Relaxed surfaces of BNC18Si20 (Pmm2)

Miller indices refer to the conventional cell with roughly a = 6.2 Å, b = 15.4 Å, c = 4.4 Å. A slab's termination, or an adsorbate's site, needn't be the most stable one. Unless it was free, the lattice is the bulk crystal's, which may come from another functional.

A (100) slab (4 B, 72 C, 4 N and 80 Si atoms), relaxed in r2SCAN:
160
Lattice="4.3659 0 0 0 30.853 0 0 0 26.0619" pbc="T T F"
C 4.354 18.515 6.926
C 4.335 21.66 6.922
C 4.301 24.79 6.974
C 4.238 27.956 7.016
Si 3.519 20.092 7.123
Si 3.683 16.884 7.189
Si 3.488 23.218 7.172
Si 3.452 26.356 7.199
Si 3.275 29.505 7.201
B 3.601 0.608 7.591
C 2.142 7.634 8.344
C 2.115 10.766 8.295
C 2.035 13.953 8.297
Si 1.042 15.491 8.314
Si 1.16 18.534 8.344
C 2.165 4.49 8.373
C 2.222 16.949 8.378
C 2.191 20.087 8.409
Si 1.103 21.635 8.389
Si 1.072 24.737 8.431
C 2.396 1.297 8.464
Si 1.334 2.896 8.469
Si 1.3 9.196 8.542
Si 1.28 12.334 8.478
C 2.153 23.187 8.454
C 2.116 26.291 8.49
Si 1.008 27.819 8.481
Si 0.973 0.049 8.568
Si 1.331 6.061 8.574
C 2.037 29.355 8.611
C 4.297 12.356 9.749
Si 3.208 13.898 9.736
Si 3.316 4.511 9.826
Si 3.283 7.647 9.801
C 4.329 9.217 9.816
Si 3.252 10.774 9.754
C 0.074 2.949 9.916
C 4.357 6.086 9.852
N 4.329 15.45 9.857
Si 3.296 17.007 9.929
C 0.043 18.513 9.927
Si 3.304 20.072 9.977
C 0.023 21.612 9.99
Si 3.28 23.159 10.025
C 4.36 24.707 10.036
Si 3.327 1.468 10.068
Si 3.239 26.238 10.065
C 4.326 27.781 10.082
Si 3.218 29.276 10.107
N 4.361 30.805 10.168
C 2.172 10.775 11.349
Si 1.068 12.321 11.34
C 2.169 13.861 11.298
C 2.23 4.577 11.44
Si 1.119 6.123 11.431
C 2.197 7.674 11.396
Si 1.093 9.221 11.391
Si 1.108 15.411 11.385
C 2.173 16.982 11.392
C 2.191 1.516 11.53
Si 1.123 3.057 11.501
Si 1.1 18.521 11.476
C 2.201 20.054 11.511
Si 1.101 21.597 11.535
C 2.183 23.138 11.563
Si 1.073 24.675 11.583
C 2.156 26.214 11.609
Si 1.051 27.748 11.624
C 2.16 29.266 11.616
Si 1.119 30.816 11.656
Si 3.275 7.69 12.944
C 4.354 9.23 12.922
Si 3.253 10.768 12.9
C 4.34 12.293 12.877
Si 3.242 13.839 12.876
B 4.34 15.406 12.897
C 0.012 3.094 13.037
Si 3.295 4.619 12.997
C 0.016 6.155 12.969
Si 3.268 16.977 12.962
C 0.012 18.52 13.025
Si 3.268 1.55 13.1
Si 3.295 20.046 13.065
C 0.016 21.582 13.093
Si 3.275 23.116 13.118
C 4.354 24.656 13.14
Si 3.253 26.194 13.162
C 4.34 27.72 13.184
Si 3.242 29.265 13.186
B 4.34 30.832 13.165
Si 1.051 12.321 14.438
C 2.16 13.839 14.446
Si 1.119 15.39 14.406
Si 1.101 6.17 14.526
C 2.183 7.711 14.499
Si 1.073 9.249 14.479
C 2.156 10.788 14.453
C 2.191 16.942 14.532
Si 1.1 3.095 14.585
C 2.201 4.628 14.551
Si 1.123 18.483 14.561
C 2.23 20.004 14.622
Si 1.119 21.549 14.631
C 2.173 1.556 14.669
C 2.197 23.1 14.666
Si 1.093 24.647 14.67
C 2.172 26.202 14.713
Si 1.068 27.748 14.721
Si 1.108 30.837 14.677
C 2.169 29.288 14.764
N 4.361 15.378 15.894
Si 3.28 7.732 16.037
C 4.36 9.281 16.026
Si 3.239 10.811 15.997
C 4.326 12.354 15.98
Si 3.218 13.849 15.955
Si 3.327 16.895 15.994
Si 3.296 1.58 16.133
C 0.043 3.086 16.135
Si 3.304 4.645 16.085
C 0.023 6.186 16.072
C 0.074 18.376 16.146
N 4.329 0.024 16.205
Si 3.316 19.938 16.236
C 4.357 21.512 16.209
C 4.329 24.644 16.246
Si 3.283 23.074 16.261
Si 3.252 26.2 16.308
C 4.297 27.783 16.313
Si 3.208 29.324 16.326
C 2.037 13.929 17.451
Si 0.973 15.475 17.494
Si 1.331 21.487 17.488
Si 1.3 24.623 17.519
C 2.153 7.761 17.608
Si 1.072 9.311 17.631
C 2.116 10.864 17.572
Si 1.008 12.393 17.581
C 2.396 16.723 17.597
Si 1.334 18.322 17.593
Si 1.28 27.761 17.584
Si 1.042 0.065 17.748
C 2.222 1.523 17.684
Si 1.16 3.107 17.718
C 2.191 4.66 17.653
Si 1.103 6.209 17.673
C 2.165 19.916 17.689
C 2.142 23.06 17.718
C 2.115 26.193 17.767
C 2.035 29.379 17.765
B 3.601 16.035 18.47
Si 3.683 1.457 18.873
Si 3.519 4.665 18.938
Si 3.488 7.792 18.89
Si 3.452 10.929 18.863
Si 3.275 14.079 18.861
C 4.238 12.53 19.046
C 4.354 3.088 19.136
C 4.335 6.233 19.139
C 4.301 9.364 19.087
